Relaxed crystal structures

AgAlP2S6 (C2), relaxed in rev-vdW-DF2:
{"group": "C2", "cell": {"a": 6.03, "b": 10.453, "c": 6.737, "beta": 106.91}, "sites": [["Ag", "2a", 0, 0, 0], ["Al", "2a", 0, 0.6656, 0], ["P", "4c", 0.0561, 0.3332, 0.1717], ["S", "4c", 0.2155, 0.507, 0.2552], ["S", "4c", 0.2243, 0.6789, 0.7485], ["S", "4c", 0.2535, 0.813, 0.2518]]}

AsP (Cmc21), relaxed in rev-vdW-DF2:
{"group": "Cmc2_1", "cell": {"a": 3.539, "b": 10.841, "c": 4.428}, "sites": [["As", "4a", 0, 0.3621, 0.068], ["P", "4a", 0, 0.1492, 0.9286]]}

Hg2P2Se6 (P-1), relaxed in rev-vdW-DF2:
{"group": "P-1", "cell": {"a": 6.575, "b": 6.573, "c": 7.342, "alpha": 96.82, "beta": 104.96, "gamma": 118.89}, "sites": [["Hg", "2i", 0.6274, 0.2518, -0.128], ["P", "2i", 0.0466, 0.0608, 0.168], ["Se", "2i", 0.4352, 0.1722, 0.3149], ["Se", "2i", -0.0017, 0.3745, 0.2283], ["Se", "2i", 0.7839, 0.7442, 0.2464]]}

HgPSe2S (P-1), relaxed in rev-vdW-DF2:
{"group": "P-1", "cell": {"a": 6.486, "b": 6.481, "c": 7.374, "alpha": 100, "beta": 103.85, "gamma": 119.13}, "sites": [["Hg", "2i", 0.6209, 0.2363, -0.1556], ["P", "2i", 0.0378, 0.066, 0.1673], ["Se", "2i", 0.4371, 0.1997, 0.3273], ["Se", "2i", -0.0125, 0.3862, 0.2265], ["S", "2i", 0.7847, 0.7671, 0.2272]]}

HgPSeS2 (P-1), relaxed in rev-vdW-DF2:
{"group": "P-1", "cell": {"a": 6.306, "b": 6.552, "c": 7.216, "alpha": 95.54, "beta": 105.87, "gamma": 117.35}, "sites": [["Hg", "2i", 0.6317, 0.2727, -0.0444], ["P", "2i", 0.061, 0.0635, 0.1708], ["S", "2i", 0.4166, 0.1319, 0.3049], ["S", "2i", 0.0344, 0.3659, 0.2248], ["Se", "2i", 0.7854, 0.7622, 0.261]]}

CdPSeS2 (C2/m), relaxed in rev-vdW-DF2:
{"group": "C2/m", "cell": {"a": 6.4, "b": 10.863, "c": 7.067, "beta": 107.32}, "sites": [["Cd", "4g", 0, 0.1686, 0], ["P", "4i", 0.4391, 0, 0.8319], ["Se", "4i", 0.2621, 0, 0.2672], ["S", "8j", 0.2392, 0.3424, 0.2523]]}

AsP7 (Cm), relaxed in rev-vdW-DF2:
{"group": "Cm", "cell": {"a": 10.601, "b": 3.376, "c": 8.776, "beta": 91.02}, "sites": [["As", "2a", 0.364, 0, 0.029], ["P", "2a", 0.1466, 0, 0.9421], ["P", "2a", 0.6483, 0, 0.2744], ["P", "2a", 0.8541, 0, 0.2142], ["P", "2a", 0.3478, 0, 0.5271], ["P", "2a", 0.1436, 0, 0.4448], ["P", "2a", 0.6437, 0, 0.7725], ["P", "2a", 0.8464, 0, 0.6964]]}

HgPSe2S (P-1), relaxed in rev-vdW-DF2:
{"group": "P-1", "cell": {"a": 6.518, "b": 6.412, "c": 7.333, "alpha": 96.94, "beta": 105.48, "gamma": 118.76}, "sites": [["Hg", "2i", 0.6246, 0.2493, -0.1115], ["P", "2i", 0.0487, 0.0689, 0.1679], ["Se", "2i", 0.4398, 0.1774, 0.3193], ["S", "2i", 0.0086, 0.3681, 0.216], ["Se", "2i", 0.7857, 0.7455, 0.2481]]}

HgPSe2S (P-1), relaxed in rev-vdW-DF2:
{"group": "P-1", "cell": {"a": 6.406, "b": 6.622, "c": 7.198, "alpha": 95.21, "beta": 105.33, "gamma": 117.95}, "sites": [["Hg", "2i", 0.6313, 0.2673, -0.083], ["P", "2i", 0.0577, 0.0553, 0.1714], ["S", "2i", 0.4124, 0.1309, 0.3003], ["Se", "2i", 0.0182, 0.3721, 0.2385], ["Se", "2i", 0.7877, 0.7509, 0.2597]]}

HgPSeS2 (P-1), relaxed in rev-vdW-DF2:
{"group": "P-1", "cell": {"a": 6.339, "b": 6.483, "c": 7.084, "alpha": 95.91, "beta": 104.84, "gamma": 118.69}, "sites": [["Hg", "2i", 0.6294, 0.2592, -0.1168], ["P", "2i", 0.0469, 0.0524, 0.1725], ["S", "2i", 0.4111, 0.1431, 0.3098], ["Se", "2i", 0.0022, 0.3728, 0.2409], ["S", "2i", 0.7875, 0.7568, 0.2434]]}

HgPSe2S (P-1), relaxed in r2SCAN+rVV10:
{"group": "P-1", "cell": {"a": 6.335, "b": 6.824, "c": 7.281, "alpha": 97.81, "beta": 104.88, "gamma": 117.85}, "sites": [["Hg", "2i", 0.6457, 0.2875, 0.0102], ["P", "2i", 0.0603, 0.0573, 0.17], ["S", "2i", 0.398, 0.0979, 0.2995], ["Se", "2i", 0.0774, 0.3913, 0.253], ["Se", "2i", 0.7608, 0.7781, 0.243]]}
